Relaxed structures from a DFT study of one Fe atom on free-standing monolayer 1H-MoSe2 with O in place of one Se of the upper face

They can include metastable forms and reference structures, such as a clean host or a free molecule. Learned potentials proposed many of the starting structures, and made any amorphous part.

A slab (FeMo27OSe53), relaxed in r2SCAN+rVV10:
82
Lattice="14.8664 8.5831 0 -14.8664 8.5831 0 0 0 17" pbc="T T F"
Se -0.002 17.16 6.29
Se -1.666 2.851 6.461
Se 1.664 2.85 6.461
Se -6.614 5.723 6.511
Se -3.31 5.716 6.504
Se -0.001 5.723 6.487
Se 3.308 5.715 6.504
Se 6.612 5.723 6.511
Se -11.566 8.592 6.468
Se -8.264 8.587 6.51
Se -4.958 8.581 6.515
Se -1.656 8.577 6.511
Se 1.654 8.577 6.512
Se 4.956 8.581 6.516
Se 8.262 8.587 6.509
Se 11.563 8.593 6.468
Se -9.903 11.446 6.498
Se -6.599 11.445 6.515
Se -3.294 11.444 6.511
Se -0.001 11.42 6.498
Se 3.292 11.444 6.512
Se 6.597 11.445 6.515
Se 9.9 11.446 6.498
Se -4.949 14.306 6.5
Se -1.625 14.299 6.499
Se 1.623 14.298 6.5
Se 4.947 14.305 6.501
Mo -1.575 0.909 8.062
Mo 1.571 0.909 8.062
Mo -3.3 3.794 8.148
Mo -0.001 3.791 8.118
Mo 3.298 3.794 8.148
Mo -11.58 6.697 8.142
Mo 11.578 6.698 8.142
Mo -0.001 15.39 8.09
Mo -8.272 6.678 8.164
Mo -4.957 6.669 8.169
Mo -1.652 6.66 8.159
Mo 1.65 6.659 8.159
Mo 4.955 6.669 8.169
Mo 8.269 6.678 8.164
Mo -9.935 9.543 8.151
Mo -6.612 9.537 8.171
Mo -3.304 9.535 8.171
Mo -0.001 9.525 8.17
Mo 3.302 9.535 8.171
Mo 6.61 9.536 8.171
Mo 9.932 9.543 8.151
Mo -8.258 12.397 8.167
Mo -4.944 12.406 8.169
Mo -1.617 12.384 8.152
Mo 1.615 12.383 8.153
Mo 4.941 12.406 8.17
Mo 8.256 12.397 8.167
O -0.002 0.043 9.154
Se -1.615 2.784 9.769
Se 1.612 2.783 9.769
Se -4.945 2.855 9.817
Se 4.943 2.855 9.817
Se -9.934 5.739 9.815
Se -6.616 5.723 9.824
Se -3.297 5.696 9.816
Se -0.001 5.682 9.803
Se 3.295 5.696 9.816
Se 6.614 5.722 9.824
Se 9.933 5.739 9.814
Se -11.657 8.6 9.788
Se -8.285 8.589 9.819
Se -4.958 8.579 9.828
Se -1.654 8.565 9.823
Se 1.652 8.564 9.823
Se 4.956 8.578 9.828
Se 8.283 8.588 9.819
Se 11.654 8.601 9.788
Se -6.601 11.448 9.825
Se -0.002 11.431 9.839
Se 6.599 11.448 9.826
Se -3.285 11.456 9.821
Se 3.283 11.455 9.823
Se -1.645 14.362 9.856
Se 1.645 14.36 9.858
Fe 0 15.953 10.71

A slab (FeMo27OSe53), relaxed in r2SCAN+rVV10:
82
Lattice="14.8664 8.5831 0 -14.8664 8.5831 0 0 0 17" pbc="T T F"
Se -0.001 0.009 6.309
Se -1.645 2.859 6.511
Se 1.643 2.86 6.511
Se -9.915 5.729 6.487
Se -6.611 5.733 6.503
Se -3.303 5.728 6.506
Se -0.001 5.694 6.542
Se 3.301 5.729 6.506
Se 6.609 5.733 6.504
Se 9.913 5.729 6.487
Se -11.573 8.614 6.481
Se -8.263 8.596 6.502
Se -4.953 8.589 6.512
Se -1.649 8.573 6.521
Se 1.647 8.573 6.521
Se 4.951 8.589 6.512
Se 8.261 8.596 6.502
Se 11.57 8.615 6.481
Se -6.599 11.449 6.502
Se -3.295 11.445 6.504
Se -0.001 11.435 6.501
Se 3.293 11.445 6.505
Se 6.597 11.449 6.502
Se -9.898 11.45 6.49
Se 9.895 11.45 6.49
Se -1.641 14.303 6.462
Se 1.639 14.303 6.462
Mo -1.56 0.903 8.091
Mo 1.559 0.903 8.091
Mo -3.318 3.808 8.132
Mo 3.316 3.808 8.131
Mo -11.585 6.691 8.124
Mo 11.583 6.691 8.124
Mo -0.001 15.345 8.066
Mo -6.618 3.821 8.156
Mo -0.001 3.777 8.211
Mo 6.615 3.821 8.156
Mo -8.272 6.686 8.155
Mo -4.957 6.679 8.166
Mo -1.655 6.665 8.182
Mo 1.653 6.665 8.182
Mo 4.955 6.678 8.166
Mo 8.27 6.686 8.155
Mo -6.61 9.544 8.164
Mo -3.299 9.543 8.17
Mo -0.001 9.539 8.174
Mo 3.297 9.543 8.17
Mo 6.608 9.544 8.164
Mo -9.924 9.55 8.152
Mo 9.921 9.55 8.152
Mo -4.945 12.41 8.155
Mo -1.638 12.417 8.15
Mo 1.636 12.417 8.15
Mo 4.942 12.41 8.155
O -0.001 17.116 9.172
Se -4.961 2.867 9.812
Se 4.959 2.867 9.812
Se -9.942 5.744 9.801
Se -6.621 5.729 9.815
Se -3.312 5.7 9.823
Se -0.001 5.71 9.845
Se 3.309 5.7 9.824
Se 6.619 5.729 9.815
Se 9.939 5.744 9.801
Se -11.64 8.584 9.785
Se -8.279 8.592 9.815
Se -4.958 8.589 9.824
Se -1.654 8.583 9.833
Se 1.652 8.583 9.833
Se 4.956 8.588 9.824
Se 8.277 8.592 9.816
Se 11.638 8.584 9.784
Se -6.598 11.456 9.816
Se -3.29 11.468 9.816
Se -0.001 11.464 9.819
Se 3.288 11.468 9.816
Se 6.596 11.456 9.816
Se -1.605 14.377 9.775
Se 1.603 14.377 9.775
Se -1.661 2.809 9.897
Se 1.657 2.804 9.894
Fe -0.005 1.138 10.691

A slab (FeMo27OSe53), relaxed in r2SCAN+rVV10:
82
Lattice="14.8664 8.5831 0 -14.8664 8.5831 0 0 0 17" pbc="T T F"
Se 14.863 8.582 6.221
Se -1.662 2.834 6.419
Se 1.662 2.849 6.398
Se 4.968 2.869 6.436
Se -6.606 5.722 6.445
Se -3.305 5.707 6.448
Se -0.003 5.726 6.421
Se 3.305 5.717 6.439
Se -11.569 8.599 6.398
Se -8.263 8.588 6.439
Se 1.652 8.585 6.445
Se 3.289 11.451 6.448
Se 1.623 14.311 6.418
Se 4.958 14.302 6.42
Se 6.617 5.73 6.471
Se 9.931 5.734 6.536
Se -4.952 8.584 6.462
Se -1.66 8.584 6.456
Se 4.958 8.587 6.462
Se 8.264 8.582 6.481
Se 11.57 8.563 6.509
Se -6.596 11.449 6.471
Se -3.303 11.45 6.481
Se -0.012 11.446 6.454
Se 6.604 11.437 6.456
Se 9.906 11.434 6.454
Se -1.666 14.322 6.509
Mo -1.513 0.908 8.038
Mo 1.56 0.901 8.003
Mo 0.029 15.403 8.038
Mo -6.612 3.822 8.108
Mo -3.296 3.791 8.101
Mo 0.006 3.801 8.057
Mo 3.296 3.793 8.084
Mo 6.603 3.813 8.12
Mo -11.572 6.689 8.057
Mo -8.271 6.678 8.092
Mo -4.954 6.667 8.109
Mo -1.649 6.662 8.098
Mo 1.647 6.665 8.092
Mo 4.941 6.671 8.113
Mo 8.241 6.696 8.147
Mo -9.934 9.542 8.084
Mo -6.62 9.527 8.113
Mo -3.302 9.535 8.129
Mo 0.003 9.531 8.108
Mo 3.296 9.543 8.108
Mo 6.606 9.54 8.129
Mo 9.903 9.554 8.131
Mo -4.947 12.373 8.147
Mo -1.641 12.383 8.131
Mo 1.635 12.418 8.101
Mo 4.945 12.409 8.098
Mo 11.576 6.684 8.189
O 0.034 0.02 9.059
Se -1.59 2.812 9.725
Se 1.618 2.782 9.708
Se -9.937 5.742 9.741
Se 0.004 5.69 9.741
Se -11.649 8.594 9.708
Se 1.64 14.384 9.725
Se 4.932 2.848 9.756
Se -4.958 2.885 9.773
Se -6.621 5.731 9.761
Se -3.293 5.7 9.759
Se 3.281 5.694 9.754
Se 6.571 5.72 9.782
Se -8.296 8.579 9.754
Se -4.963 8.57 9.772
Se -1.644 8.563 9.767
Se 1.652 8.568 9.76
Se 4.94 8.584 9.772
Se 8.261 8.603 9.801
Se -6.628 11.415 9.782
Se -3.286 11.436 9.801
Se 0.019 11.431 9.772
Se 3.289 11.466 9.759
Se 6.594 11.462 9.767
Se 9.784 5.65 9.916
Se 11.663 8.756 9.856
Se -1.453 14.306 9.856
Fe 11.596 6.695 10.779

A slab (FeMo27OSe53, net moment 2 μB), relaxed in r2SCAN+rVV10:
82
Lattice="14.8664 8.5831 0 -14.8664 8.5831 0 0 0 17" pbc="T T F"
Se -0.001 0.014 6.306
Se -4.971 2.872 6.488
Se -1.645 2.865 6.508
Se 1.643 2.865 6.508
Se 4.969 2.872 6.488
Se -9.915 5.734 6.485
Se -6.611 5.738 6.501
Se -3.304 5.733 6.504
Se -0.001 5.7 6.539
Se 3.301 5.733 6.504
Se 6.609 5.738 6.502
Se 9.913 5.734 6.485
Se -11.573 8.619 6.479
Se -8.263 8.601 6.5
Se -4.953 8.594 6.51
Se -1.649 8.578 6.519
Se 1.647 8.578 6.519
Se 4.951 8.594 6.51
Se 8.261 8.601 6.5
Se 11.571 8.619 6.479
Se -0.001 11.44 6.499
Se -6.599 11.454 6.5
Se -3.295 11.45 6.503
Se 3.293 11.45 6.503
Se 6.597 11.454 6.5
Se -1.641 14.308 6.461
Se 1.638 14.308 6.46
Mo -1.561 0.909 8.088
Mo 1.559 0.908 8.088
Mo -3.318 3.813 8.129
Mo 3.315 3.813 8.13
Mo -11.586 6.696 8.122
Mo 11.584 6.696 8.122
Mo -9.924 9.555 8.149
Mo 9.922 9.555 8.15
Mo -1.638 12.422 8.148
Mo 1.636 12.422 8.148
Mo -0.001 15.35 8.064
Mo -6.617 3.826 8.154
Mo -0.002 3.782 8.208
Mo 6.615 3.826 8.154
Mo -8.272 6.691 8.153
Mo -4.957 6.684 8.164
Mo -1.655 6.67 8.18
Mo 1.653 6.67 8.18
Mo 4.955 6.684 8.164
Mo 8.27 6.691 8.153
Mo -6.61 9.549 8.162
Mo -3.3 9.548 8.168
Mo -0.001 9.544 8.172
Mo 3.298 9.548 8.168
Mo 6.608 9.549 8.162
Mo -4.945 12.415 8.154
Mo 4.943 12.415 8.153
O 0 17.122 9.169
Se -4.961 2.872 9.81
Se 4.958 2.871 9.81
Se -9.942 5.749 9.799
Se -6.621 5.734 9.813
Se -3.312 5.705 9.821
Se -0.001 5.716 9.842
Se 3.309 5.705 9.821
Se 6.619 5.734 9.813
Se 9.939 5.749 9.8
Se -11.64 8.589 9.782
Se -8.279 8.597 9.813
Se -4.958 8.594 9.822
Se -1.654 8.588 9.83
Se 1.652 8.588 9.831
Se 4.956 8.593 9.822
Se 8.277 8.597 9.814
Se 11.639 8.589 9.783
Se -6.598 11.461 9.814
Se -3.29 11.473 9.814
Se -0.001 11.469 9.817
Se 3.288 11.473 9.814
Se 6.596 11.461 9.814
Se -1.604 14.382 9.773
Se 1.602 14.382 9.773
Se -1.66 2.812 9.893
Se 1.655 2.809 9.892
Fe -0.004 1.138 10.694

A slab (FeMo27OSe53), relaxed in r2SCAN+rVV10:
82
Lattice="14.8664 8.5831 0 -14.8664 8.5831 0 0 0 17" pbc="T T F"
Fe -0.001 15.216 6.252
Se -0.001 0.192 6.969
Se -1.786 14.216 7.219
Se 1.784 14.216 7.219
Se -11.548 8.615 7.33
Se 11.546 8.615 7.33
Se -4.969 2.876 7.406
Se -1.679 2.879 7.361
Se 1.677 2.879 7.361
Se 4.967 2.876 7.406
Se -9.871 5.718 7.385
Se -6.599 5.724 7.429
Se -3.309 5.723 7.424
Se -0.001 5.73 7.402
Se 3.307 5.723 7.424
Se 6.597 5.724 7.429
Se 9.868 5.718 7.385
Se -8.252 8.587 7.416
Se -4.961 8.575 7.436
Se -1.661 8.569 7.424
Se 1.658 8.569 7.424
Se 4.959 8.575 7.436
Se 8.25 8.587 7.416
Se -6.611 11.44 7.424
Se -3.32 11.413 7.404
Se -0.001 11.408 7.372
Se 3.317 11.413 7.404
Se 6.609 11.44 7.424
Mo -0.001 15.385 8.832
Mo -13.302 9.481 8.922
Mo 13.3 9.481 8.922
Mo -0.001 3.79 9.02
Mo -11.56 6.709 8.986
Mo 11.558 6.709 8.986
Mo -9.933 9.546 9.043
Mo 9.931 9.545 9.043
Mo -1.632 12.385 9.021
Mo 1.63 12.385 9.021
Mo -6.609 3.815 9.083
Mo -3.302 3.797 9.061
Mo 3.301 3.798 9.061
Mo 6.607 3.815 9.083
Mo -8.263 6.679 9.073
Mo -4.954 6.669 9.094
Mo -1.65 6.66 9.079
Mo 1.648 6.66 9.079
Mo 4.951 6.669 9.094
Mo 8.26 6.679 9.073
Mo -6.613 9.537 9.087
Mo -3.306 9.533 9.084
Mo -0.001 9.531 9.065
Mo 3.303 9.533 9.084
Mo 6.611 9.537 9.087
Mo -4.948 12.406 9.062
Mo 4.946 12.406 9.062
O -0.001 17.144 9.874
Se -11.671 8.589 10.643
Se 11.669 8.589 10.643
Se -1.567 14.408 10.569
Se 1.565 14.408 10.569
Se -1.61 2.755 10.66
Se 1.608 2.756 10.66
Se -9.96 5.749 10.698
Se -6.619 5.722 10.744
Se -3.292 5.691 10.739
Se -0.001 5.671 10.719
Se 3.29 5.692 10.739
Se 6.617 5.722 10.744
Se 9.958 5.749 10.698
Se -8.296 8.59 10.726
Se -4.957 8.584 10.748
Se -1.646 8.576 10.735
Se 1.644 8.576 10.735
Se 4.955 8.585 10.748
Se 8.294 8.59 10.727
Se -9.927 11.429 10.726
Se 9.925 11.429 10.725
Se -6.595 11.455 10.736
Se -3.276 11.475 10.714
Se -0.001 11.467 10.698
Se 3.274 11.475 10.714
Se 6.593 11.455 10.735

A slab (FeMo27OSe53), relaxed in r2SCAN+rVV10:
82
Lattice="14.8664 8.5831 0 -14.8664 8.5831 0 0 0 17" pbc="T T F"
Fe -0.001 1.921 6.345
Se -0.002 16.921 6.813
Se -1.825 2.947 7.088
Se 1.823 2.949 7.086
Se -0.001 5.774 7.249
Se -11.536 8.577 7.212
Se 11.534 8.577 7.213
Se -6.621 5.731 7.331
Se 6.619 5.731 7.331
Se -3.342 5.757 7.303
Se 3.34 5.757 7.304
Se -8.252 8.585 7.316
Se -4.965 8.593 7.342
Se -1.662 8.597 7.323
Se 1.66 8.597 7.322
Se 4.963 8.593 7.342
Se 8.25 8.585 7.316
Se -6.595 11.444 7.336
Se -3.304 11.435 7.331
Se -0.001 11.421 7.316
Se 3.302 11.435 7.33
Se 6.593 11.444 7.336
Se -9.855 11.458 7.294
Se 9.853 11.458 7.294
Se -1.648 14.249 7.26
Se 1.646 14.249 7.26
Se -4.968 14.29 7.297
Se 4.966 14.291 7.296
Mo -1.541 0.902 8.722
Mo 1.538 0.903 8.72
Mo -0.001 3.791 8.8
Mo -0.001 15.344 8.835
Mo -3.337 3.815 8.932
Mo 3.334 3.815 8.932
Mo -1.658 6.668 8.948
Mo 1.656 6.669 8.948
Mo -9.936 9.546 8.933
Mo 9.933 9.546 8.934
Mo -3.279 15.262 8.9
Mo 3.277 15.262 8.9
Mo 6.62 3.82 8.986
Mo -8.28 6.682 8.977
Mo -4.968 6.68 8.99
Mo 4.966 6.681 8.99
Mo 8.278 6.682 8.977
Mo -6.618 9.541 8.996
Mo -3.305 9.539 8.997
Mo -0.001 9.53 8.985
Mo 3.303 9.539 8.997
Mo 6.616 9.541 8.996
Mo -4.943 12.406 8.986
Mo -1.637 12.396 8.968
Mo 1.635 12.396 8.968
Mo 4.941 12.407 8.986
Mo 8.245 12.403 8.985
O -0.001 0.015 9.74
Se -1.593 2.759 10.444
Se 1.591 2.759 10.444
Se -0.001 5.633 10.544
Se -11.719 8.614 10.497
Se 11.716 8.613 10.498
Se 4.935 2.849 10.614
Se -6.628 5.729 10.645
Se -3.292 5.694 10.617
Se 3.29 5.694 10.617
Se 6.626 5.729 10.645
Se -9.968 5.757 10.614
Se 9.965 5.756 10.614
Se -8.313 8.595 10.628
Se -1.649 8.555 10.636
Se 1.647 8.555 10.636
Se 8.311 8.595 10.628
Se -0.001 11.449 10.64
Se 9.929 11.432 10.614
Se -6.6 11.455 10.65
Se -3.285 11.463 10.646
Se 3.283 11.463 10.645
Se 6.597 11.455 10.65
Se -1.593 14.389 10.561
Se 1.591 14.389 10.56
Se -4.964 8.584 10.655
Se 4.962 8.584 10.655

A slab (FeMo27OSe53), relaxed in r2SCAN+rVV10:
82
Lattice="14.8664 8.5831 0 -14.8664 8.5831 0 0 0 17" pbc="T T F"
Se -1.67 2.933 6.718
Se 1.653 2.805 6.837
Se -4.987 2.881 6.77
Se 4.947 2.871 6.824
Se -9.9 5.725 6.788
Se -6.605 5.748 6.778
Se -0.002 5.71 6.819
Se 3.28 5.7 6.826
Se 6.589 5.721 6.82
Se 9.916 5.731 6.848
Se -3.309 5.761 6.781
Se -11.555 8.593 6.815
Se -8.244 8.605 6.796
Se -4.942 8.621 6.81
Se -1.654 8.605 6.823
Se 1.626 8.58 6.82
Se 4.914 8.568 6.805
Se 8.195 8.576 6.792
Se 11.428 8.555 6.767
Se 3.283 11.442 6.81
Se 6.581 11.443 6.78
Se -6.599 11.47 6.83
Se -0.02 11.473 6.848
Se 1.664 14.307 6.811
Se -0.045 0.025 6.862
Se -3.28 11.49 6.855
Se -1.602 14.379 6.939
Mo 13.026 9.602 8.328
Mo -6.631 3.834 8.428
Mo -3.322 3.844 8.418
Mo -8.249 6.69 8.445
Mo -4.955 6.696 8.449
Mo 9.828 9.559 8.434
Mo 4.953 12.401 8.449
Mo -0.015 3.785 8.465
Mo 3.283 3.794 8.491
Mo 6.599 3.822 8.483
Mo -11.533 6.665 8.463
Mo -1.662 6.681 8.463
Mo 1.637 6.67 8.48
Mo 4.931 6.668 8.477
Mo 8.231 6.681 8.481
Mo 11.503 6.717 8.537
Mo -13.187 9.468 8.507
Mo -9.886 9.538 8.468
Mo -0.006 9.545 8.489
Mo 3.281 9.532 8.469
Mo 6.563 9.54 8.452
Mo -6.6 9.551 8.47
Mo -3.299 9.558 8.488
Mo -4.956 12.416 8.506
Mo -1.639 12.43 8.528
Mo 1.66 12.407 8.486
Mo 0.157 15.308 8.563
O -14.302 8.374 9.817
Se -1.684 2.827 10.077
Se 1.616 2.802 10.14
Se -4.987 2.902 10.077
Se -9.879 5.719 10.111
Se -6.607 5.731 10.099
Se -3.316 5.721 10.107
Se -0.019 5.699 10.121
Se 3.282 5.709 10.141
Se 6.582 5.727 10.14
Se -11.497 8.566 10.137
Se -8.241 8.581 10.121
Se -4.955 8.587 10.127
Se -1.656 8.578 10.138
Se 1.641 8.577 10.139
Se 4.929 8.583 10.125
Se 8.198 8.604 10.117
Se -9.916 11.438 10.138
Se -6.617 11.446 10.143
Se 3.318 11.438 10.124
Se 6.599 11.455 10.102
Se 9.864 5.731 10.171
Se 11.398 8.633 10.21
Se 0.017 11.446 10.156
Se -3.304 11.456 10.164
Se -1.634 14.345 10.243
Se 1.749 14.279 10.179
Fe 13.701 8.167 10.282

A slab (FeMo27OSe53), relaxed in r2SCAN+rVV10:
82
Lattice="14.8664 8.5831 0 -14.8664 8.5831 0 0 0 17" pbc="T T F"
Se -1.873 3.432 6.545
Se 0.223 16.839 6.61
Se 1.703 2.817 6.874
Se 0.001 5.916 6.95
Se 3.307 5.739 7.047
Se -11.454 8.507 6.961
Se 9.842 11.443 7.03
Se 1.692 14.184 7.041
Fe -0.481 1.82 7.09
Se -6.627 5.736 7.108
Se 6.611 5.719 7.099
Se -3.396 5.882 7.056
Se -8.241 8.577 7.105
Se -4.984 8.629 7.131
Se 1.659 8.626 7.099
Se 4.958 8.578 7.105
Se 8.262 8.57 7.093
Se 11.601 8.57 7.065
Se -1.68 8.655 7.1
Se -9.888 11.434 7.054
Se -6.611 11.447 7.12
Se -3.321 11.447 7.128
Se -0.007 11.429 7.111
Se 3.314 11.417 7.113
Se 6.59 11.426 7.101
Se -1.675 14.234 7.058
Se -4.962 14.29 7.1
Se 4.985 14.262 7.082
Mo -0.053 3.946 8.45
Mo -13.226 9.342 8.485
Mo -3.37 3.884 8.601
Mo 0.029 15.245 8.603
Mo 3.271 3.786 8.651
Mo -1.663 6.717 8.702
Mo 1.641 6.685 8.707
Mo 4.943 6.66 8.743
Mo 13.371 9.281 8.689
Mo -9.941 9.521 8.712
Mo 9.947 9.547 8.706
Mo 8.244 12.392 8.743
Mo -3.292 15.248 8.737
Mo 3.307 15.235 8.689
Mo 6.587 3.81 8.753
Mo -8.277 6.67 8.764
Mo -4.994 6.718 8.777
Mo 8.266 6.671 8.76
Mo -0.006 9.542 8.771
Mo 3.312 9.528 8.774
Mo 6.614 9.525 8.76
Mo -6.631 9.553 8.789
Mo -3.323 9.557 8.792
Mo -4.966 12.404 8.782
Mo -1.648 12.392 8.771
Mo 1.655 12.366 8.765
Mo 4.953 12.382 8.769
O 0.075 17.031 9.569
Se 1.504 2.746 10.124
Se -1.631 2.796 10.097
Se -4.907 2.879 10.344
Se -0.023 5.674 10.314
Se -11.675 8.579 10.317
Se 4.873 2.852 10.361
Se -6.629 5.711 10.423
Se -3.299 5.702 10.356
Se 3.259 5.654 10.352
Se 6.593 5.719 10.41
Se 9.928 5.739 10.421
Se -8.317 8.589 10.414
Se -1.658 8.57 10.419
Se 1.649 8.551 10.411
Se 4.964 8.554 10.42
Se 8.307 8.599 10.393
Se 11.603 8.572 10.422
Se 0 11.44 10.437
Se 3.304 11.434 10.438
Se 6.616 11.431 10.421
Se -6.641 11.463 10.439
Se -3.305 11.468 10.447
Se 1.617 14.345 10.355
Se 4.92 14.309 10.405
Se -1.583 14.365 10.368
Se -4.98 8.6 10.456

A slab (FeMo27OSe53), relaxed in r2SCAN+rVV10:
82
Lattice="14.8664 8.5831 0 -14.8664 8.5831 0 0 0 17" pbc="T T F"
Se -4.958 2.866 6.832
Se -1.661 2.918 6.823
Se 1.659 2.918 6.823
Se 4.955 2.866 6.832
Se -6.608 5.726 6.826
Se -3.31 5.732 6.838
Se 3.308 5.732 6.838
Se 6.606 5.726 6.826
Se -11.515 8.549 6.781
Se 11.512 8.549 6.781
Se -8.242 8.581 6.822
Se -4.949 8.589 6.833
Se -1.649 8.585 6.846
Se 1.647 8.585 6.846
Se 4.947 8.589 6.833
Se 8.24 8.581 6.822
Se -6.601 11.448 6.828
Se 6.599 11.448 6.828
Se -3.295 11.451 6.845
Se 3.293 11.451 6.844
Se -4.948 14.302 6.841
Se 4.945 14.302 6.841
Se -0.001 0.032 6.946
Se -0.001 5.718 6.859
Se -0.001 11.45 6.857
Se -1.612 14.325 6.892
Se 1.61 14.325 6.892
Mo -13.084 9.6 8.431
Mo 13.081 9.6 8.431
Mo -6.616 3.818 8.484
Mo -3.313 3.831 8.494
Mo -0.001 3.822 8.525
Mo 3.311 3.831 8.495
Mo 6.614 3.818 8.484
Mo -11.56 6.68 8.51
Mo -8.255 6.678 8.486
Mo -4.962 6.683 8.492
Mo -1.656 6.679 8.505
Mo 1.654 6.679 8.505
Mo 4.96 6.683 8.492
Mo 8.252 6.678 8.486
Mo 11.558 6.68 8.51
Mo -9.897 9.522 8.475
Mo -6.604 9.54 8.487
Mo -3.304 9.538 8.499
Mo -0.001 9.537 8.508
Mo 3.302 9.538 8.499
Mo 6.601 9.54 8.487
Mo 9.894 9.522 8.475
Mo -4.958 12.396 8.496
Mo -1.657 12.393 8.52
Mo 1.655 12.392 8.52
Mo 4.956 12.396 8.496
Mo -0.001 15.268 8.615
Se -6.612 5.722 10.146
Se 6.61 5.722 10.146
Se -11.55 8.586 10.149
Se -8.253 8.583 10.144
Se 8.251 8.583 10.144
Se 11.548 8.586 10.149
Se -9.893 11.436 10.133
Se -6.611 11.445 10.148
Se 6.609 11.445 10.148
Se 9.89 11.437 10.132
O 0 16.581 10.143
Fe -0.002 1.108 10.208
Se -1.696 2.888 10.219
Se 1.694 2.887 10.219
Se -9.899 5.721 10.152
Se -3.321 5.736 10.155
Se -0.001 5.734 10.167
Se 3.319 5.736 10.155
Se 9.897 5.721 10.152
Se -4.961 8.588 10.151
Se -1.657 8.586 10.163
Se 1.655 8.586 10.163
Se 4.959 8.588 10.151
Se -3.317 11.438 10.163
Se -0.001 11.439 10.173
Se 3.315 11.438 10.163
Se -1.691 14.28 10.193
Se 1.689 14.28 10.193

A slab (FeMo27OSe53), relaxed in r2SCAN+rVV10:
82
Lattice="14.8664 8.5831 0 -14.8664 8.5831 0 0 0 17" pbc="T T F"
Se 0.162 16.796 6.546
Se -1.876 3.334 6.619
Fe -0.319 1.808 6.826
Se 1.746 2.881 6.889
Se 0.005 5.884 6.971
Se -11.465 8.532 6.955
Se 11.575 8.571 7.014
Se 9.838 11.456 7.032
Se -1.661 14.226 7.04
Se 1.689 14.195 7.039
Se -6.62 5.74 7.11
Se 6.616 5.724 7.097
Se 3.325 5.751 7.057
Se -3.374 5.851 7.071
Se -8.233 8.581 7.103
Se -4.97 8.619 7.132
Se -1.668 8.64 7.109
Se 1.664 8.623 7.107
Se 4.961 8.588 7.11
Se 8.254 8.576 7.081
Se -9.865 11.444 7.053
Se -6.596 11.446 7.116
Se -3.308 11.441 7.124
Se 0.002 11.426 7.112
Se 3.314 11.424 7.116
Se 6.592 11.438 7.106
Se -4.96 14.289 7.082
Se 4.985 14.274 7.083
Mo -0.029 3.922 8.492
Mo -13.231 9.395 8.467
Mo 13.392 9.372 8.547
Mo -3.36 3.852 8.629
Mo 0.022 15.276 8.59
Mo 3.311 3.8 8.666
Mo -1.651 6.705 8.717
Mo 1.649 6.684 8.716
Mo 4.958 6.671 8.748
Mo 8.275 6.678 8.748
Mo -9.93 9.53 8.707
Mo 9.942 9.553 8.687
Mo 8.248 12.4 8.748
Mo -3.278 15.259 8.699
Mo 3.3 15.251 8.683
Mo 6.607 3.816 8.751
Mo -8.272 6.678 8.763
Mo -4.983 6.708 8.778
Mo 0.002 9.542 8.778
Mo 3.316 9.535 8.781
Mo 6.62 9.533 8.761
Mo -6.619 9.552 8.787
Mo -3.312 9.553 8.794
Mo -4.951 12.409 8.773
Mo -1.639 12.395 8.764
Mo 1.654 12.377 8.765
Mo 4.952 12.393 8.77
O 0.042 17.095 9.504
Se -1.609 2.774 10.107
Se 1.551 2.756 10.148
Se -0.008 5.669 10.323
Se -11.68 8.591 10.3
Se 11.66 8.598 10.331
Se -1.586 14.385 10.348
Se 1.607 14.372 10.344
Se -4.914 2.861 10.352
Se 4.907 2.85 10.367
Se -6.625 5.718 10.426
Se -3.292 5.691 10.366
Se 3.279 5.672 10.364
Se 6.613 5.726 10.408
Se 9.951 5.756 10.398
Se -8.31 8.595 10.412
Se -1.65 8.568 10.427
Se 1.656 8.555 10.419
Se 4.973 8.565 10.424
Se 8.32 8.6 10.386
Se 0.004 11.449 10.438
Se 3.304 11.448 10.44
Se 6.616 11.44 10.422
Se -6.619 11.467 10.434
Se -3.294 11.473 10.442
Se 4.914 14.325 10.4
Se -4.97 8.597 10.454

A slab (FeMo27OSe53, net moment 2 μB), relaxed in r2SCAN+rVV10:
82
Lattice="14.8664 8.5831 0 -14.8664 8.5831 0 0 0 17" pbc="T T F"
Se -0.028 0.018 6.646
Se -4.986 2.881 6.619
Se -1.676 2.958 6.562
Se -9.901 5.718 6.646
Se -6.609 5.741 6.646
Se -3.316 5.76 6.638
Se 8.222 8.578 6.637
Se 11.469 8.559 6.562
Se 6.592 11.439 6.646
Se 1.656 2.799 6.696
Se 4.947 2.862 6.68
Se 0.008 5.726 6.659
Se 3.294 5.693 6.683
Se 6.598 5.716 6.669
Se -11.564 8.589 6.673
Se -8.255 8.595 6.662
Se -4.949 8.612 6.663
Se -1.649 8.598 6.669
Se 1.644 8.58 6.673
Se 4.935 8.566 6.663
Se 3.297 11.438 6.662
Se -6.607 11.455 6.672
Se -3.282 11.47 6.683
Se -0.004 11.454 6.681
Se -4.954 14.3 6.659
Se -1.594 14.336 6.696
Se 1.648 14.306 6.673
Mo -1.776 1.027 8.113
Mo -6.62 3.824 8.294
Mo -3.336 3.838 8.269
Mo -0.009 3.804 8.302
Mo 3.291 3.786 8.349
Mo 6.605 3.816 8.334
Mo -11.539 6.664 8.314
Mo -8.256 6.68 8.31
Mo -4.958 6.695 8.309
Mo -1.655 6.678 8.313
Mo 1.649 6.67 8.33
Mo 4.947 6.664 8.331
Mo 8.257 6.681 8.313
Mo 11.57 6.692 8.302
Mo -9.9 9.535 8.33
Mo -6.604 9.547 8.325
Mo 0 9.542 8.334
Mo 3.298 9.532 8.325
Mo 6.591 9.532 8.309
Mo -3.296 9.553 8.33
Mo 9.876 9.556 8.268
Mo -4.951 12.406 8.33
Mo -1.631 12.426 8.349
Mo 1.66 12.392 8.331
Mo 4.956 12.396 8.311
Mo -13.228 9.439 8.352
Mo 0.079 15.322 8.352
O -14.386 8.308 9.673
Se -4.97 2.871 9.94
Se 1.604 2.788 9.984
Se -1.657 2.865 9.956
Se -9.895 5.715 9.974
Se -6.606 5.725 9.963
Se -3.314 5.72 9.958
Se -0.007 5.71 9.968
Se 3.293 5.706 9.993
Se 6.612 5.729 9.984
Se 9.92 5.737 9.967
Se -11.531 8.557 9.987
Se -8.248 8.579 9.981
Se -4.952 8.592 9.98
Se -1.653 8.579 9.984
Se 1.65 8.58 9.988
Se 4.951 8.579 9.98
Se 8.257 8.596 9.958
Se 11.558 8.589 9.956
Se -9.91 11.436 9.998
Se 3.315 11.44 9.981
Se 6.608 11.444 9.963
Se -6.603 11.45 9.988
Se -3.294 11.464 9.993
Se 0.009 11.451 9.998
Se 1.692 14.294 9.987
Se -1.611 14.386 9.984
Fe -0.949 0.548 10.438
